Relaxed crystal structures

Th5As4Te (C2/m), relaxed in r2SCAN+rVV10:
{"group": "C2/m", "cell": {"a": 14.261, "b": 4.256, "c": 10.525, "beta": 119.77}, "sites": [["Th", "2a", 0, 0, 0], ["Th", "4i", 0.2078, 0, 0.8151], ["Th", "4i", 0.3886, 0, 0.6077], ["As", "4i", 0.2042, 0, 0.2949], ["As", "4i", 0.4051, 0, 0.1066], ["Te", "2c", 0, 0, 0.5]]}

Hg4In5Te (C2/m), relaxed in r2SCAN+rVV10:
{"group": "C2/m", "cell": {"a": 7.7, "b": 4.389, "c": 16.082, "beta": 98.4}, "sites": [["Hg", "4i", 0.0962, 0, 0.2846], ["Hg", "4i", 0.3015, 0, 0.9063], ["In", "2a", 0, 0, 0], ["In", "4i", 0.2028, 0, 0.6142], ["In", "4i", 0.3971, 0, 0.1869], ["Te", "2d", 0, 0.5, 0.5]]}

La5P4Te (Immm), relaxed in r2SCAN+rVV10:
{"group": "Immm", "cell": {"a": 4.307, "b": 6.152, "c": 21.736}, "sites": [["La", "2a", 0, 0, 0], ["La", "4i", 0, 0, 0.1987], ["La", "4i", 0, 0, 0.3883], ["P", "4j", 0.5, 0, 0.0996], ["P", "4j", 0.5, 0, 0.2971], ["Te", "2d", 0.5, 0, 0.5]]}

La5Bi4Te (Immm), relaxed in r2SCAN+rVV10:
{"group": "Immm", "cell": {"a": 4.669, "b": 6.59, "c": 23.285}, "sites": [["La", "2a", 0, 0, 0], ["La", "4i", 0, 0, 0.2002], ["La", "4i", 0, 0, 0.3986], ["Bi", "4j", 0.5, 0, 0.0992], ["Bi", "4j", 0.5, 0, 0.3006], ["Te", "2d", 0.5, 0, 0.5]]}

Th5Ge4Te (Immm), relaxed in r2SCAN+rVV10:
{"group": "Immm", "cell": {"a": 4.322, "b": 6.118, "c": 21.747}, "sites": [["Th", "2a", 0, 0, 0], ["Th", "4i", 0, 0, 0.1995], ["Th", "4i", 0, 0, 0.389], ["Ge", "4j", 0.5, 0, 0.0981], ["Ge", "4j", 0.5, 0, 0.2972], ["Te", "2d", 0.5, 0, 0.5]]}
